Relaxed crystal structures

ZnMnO2 (I-42d), relaxed in LDA:
{"group": "I-42d", "cell": {"a": 4.567, "c": 8.816}, "sites": [["Mn", "4a", 0, 0, 0], ["Zn", "4b", 0, 0, 0.5], ["O", "8d", 0.2559, 0.25, 0.125]]}

MgMnSe2 (I-42d), relaxed in LDA:
{"group": "I-42d", "cell": {"a": 5.758, "c": 11.381}, "sites": [["Mn", "4a", 0, 0, 0], ["Mg", "4b", 0, 0, 0.5], ["Se", "8d", 0.2327, 0.25, 0.125]]}

MgMnSe2 (Pmma), relaxed in r2SCAN:
{"group": "Pmma", "cell": {"a": 6.363, "b": 3.829, "c": 6.645}, "sites": [["Mn", "2a", 0, 0, 0], ["Mg", "2d", 0, 0.5, 0.5], ["Se", "2e", 0.25, 0, 0.3327], ["Se", "2f", 0.25, 0.5, 0.8357]]}

MnO(OH) (P21), relaxed in r2SCAN:
{"group": "P2_1", "cell": {"a": 4.418, "b": 4.824, "c": 3.12, "beta": 96.23}, "sites": [["Mn", "2a", 0.7274, 0, 0.753], ["O", "2a", 0.9824, 0.34, 0.7881], ["O", "2a", 0.5142, 0.6586, 0.7165], ["H", "2a", 0.8062, 0.4757, 0.754]]}

LiMnO2 (C2/c), relaxed in r2SCAN:
{"group": "C2/c", "cell": {"a": 12.267, "b": 3.056, "c": 4.961, "beta": 128.33}, "sites": [["Mn", "4c", 0.25, 0.25, 0], ["Li", "4e", 0, 0.2789, 0.25], ["O", "8f", 0.3634, 0.7973, 0.3622]]}
